Relaxed structures: P212121 As2O5(101) on Fd-3m C(111)

1 cell of As2O5(101) on 16 of C(111), with [010] along [1-21]; the film is strained by +2.8% and +2.5% in the plane and −1.5% along its normal. The learned potential PET-MAD placed the film on the substrate, for up to three pairs of terminations. DFT then relaxed up to 6 Å on each side of the interface, with the rest of the substrate held and the rest of the film rigid, and the same atoms of each slab alone.

The strained slab of P212121 As2O5(101) alone (40 As and 100 O atoms), relaxed in r2SCAN+rVV10:
140
Lattice="0 8.7173 0 -10.0658 0 0 0 0 33.6" pbc="T T F"
As -2.717 4.028 6.667
O -1.603 0.138 6.935
O -4.431 3.565 6.954
O -6.307 6.191 7.026
O -4.02 1.138 7.74
O -1.9 2.874 7.747
O -2.506 5.473 7.743
As -2.281 1.161 7.96
O -9.205 7.611 8.008
O -9.092 0.329 8.111
O -6.334 1.022 8.147
As -5.195 2.446 8.09
O -6.679 3.477 8.057
As -6.588 5.24 8.281
O -8.143 5.417 9.042
As -7.684 0.686 9.148
O -5.239 5.321 9.408
As -2.136 5.755 9.393
O -1.847 1.151 9.638
O -0.45 5.594 9.624
O -2.557 7.398 9.576
O -4.564 2.723 9.658
As -9.099 6.838 9.695
O -7.5 7.897 9.875
O -8.031 2.007 10.139
O -2.893 4.59 10.342
O -0.037 8.14 10.438
As -4.756 4.187 10.711
As -1.761 8.505 10.83
O -6.475 3.831 11.145
O -3.578 0.261 11.25
O -8.55 6.357 11.353
O -6.021 1.204 11.639
O -4.722 5.639 11.782
As -7.375 2.455 11.855
O -8.906 3.523 11.937
O -1.182 1.045 12.042
O -4.016 3.106 12.02
O -1.881 7.108 11.986
As -4.388 1.431 12.133
O -8.377 0.953 12.442
As -8.898 5.159 12.45
As -9.925 0.803 13.101
O -0.36 5.342 13.145
As -4.365 5.756 13.424
O -6.834 2.738 13.536
O -7.541 5.367 13.468
O -4.826 7.4 13.611
O -9.906 7.892 13.623
As -1.383 6.817 13.689
O -4.116 1.247 13.791
O -2.725 5.526 13.865
O -0.232 2.017 14.227
O -5.15 4.584 14.345
O -2.331 8.194 14.338
As -6.974 4.121 14.684
As -4.03 8.489 14.882
O -8.693 3.824 15.155
O -5.833 0.177 15.29
O -0.78 6.396 15.367
O -8.262 1.193 15.649
O -6.921 5.595 15.793
As -9.599 2.457 15.871
O -6.253 3.036 15.98
O -1.048 3.534 15.956
O -4.095 7.092 16.009
O -3.431 1.046 16.07
As -6.642 1.38 16.156
O -0.554 0.953 16.468
As -1.076 5.159 16.477
As -2.103 0.803 17.128
O -2.604 5.342 17.171
As -6.609 5.756 17.45
O -9.784 5.367 17.494
O -9.078 2.738 17.562
O -7.069 7.4 17.638
O -2.083 7.892 17.649
As -3.627 6.817 17.715
O -6.36 1.247 17.817
O -4.969 5.526 17.891
O -2.476 2.017 18.253
O -7.394 4.584 18.372
O -4.575 8.194 18.364
As -9.218 4.121 18.71
As -6.273 8.489 18.909
O -0.87 3.824 19.182
O -8.076 0.177 19.316
O -3.024 6.396 19.393
O -0.439 1.193 19.675
O -9.164 5.595 19.819
As -1.776 2.457 19.898
O -8.496 3.036 20.006
O -3.292 3.534 19.982
O -6.338 7.092 20.035
O -5.674 1.046 20.096
As -8.885 1.38 20.182
O -2.798 0.953 20.495
As -3.319 5.159 20.503
As -4.346 0.803 21.154
O -4.847 5.342 21.197
As -8.852 5.756 21.476
O -1.264 2.749 21.593
O -1.983 5.393 21.556
O -9.245 7.432 21.607
As -5.868 6.825 21.742
O -4.355 7.898 21.695
O -8.574 1.274 21.837
O -7.214 5.553 21.953
O -4.721 1.992 22.259
O -9.651 4.588 22.381
O -6.794 8.202 22.411
As -1.414 4.122 22.767
As -8.506 8.528 22.898
O -3.141 3.775 23.151
O -0.311 0.19 23.285
O -5.258 6.402 23.49
O -5.746 3.564 23.714
As -4.16 2.492 23.91
O -2.751 1.225 23.999
O -0.641 3.003 24.03
O -1.338 5.482 23.97
O -8.656 7.063 23.953
O -8.004 0.953 24.184
As -1.064 1.365 24.232
As -5.563 5.063 24.46
O -5.116 1.081 24.588
As -6.671 0.888 25.335
O -4.134 4.715 25.461
O -6.914 5.383 25.467
As -8.056 6.801 25.529
O -4.068 3.283 25.602
As -0.907 5.518 25.641
O -6.585 7.841 25.574
O -1.276 7.233 25.811
O -0.681 1.092 25.875
O -9.233 5.49 25.874
O -6.983 1.841 26.583
O -1.575 4.521 26.697
O -8.829 7.917 26.662
As -0.489 8.359 26.945
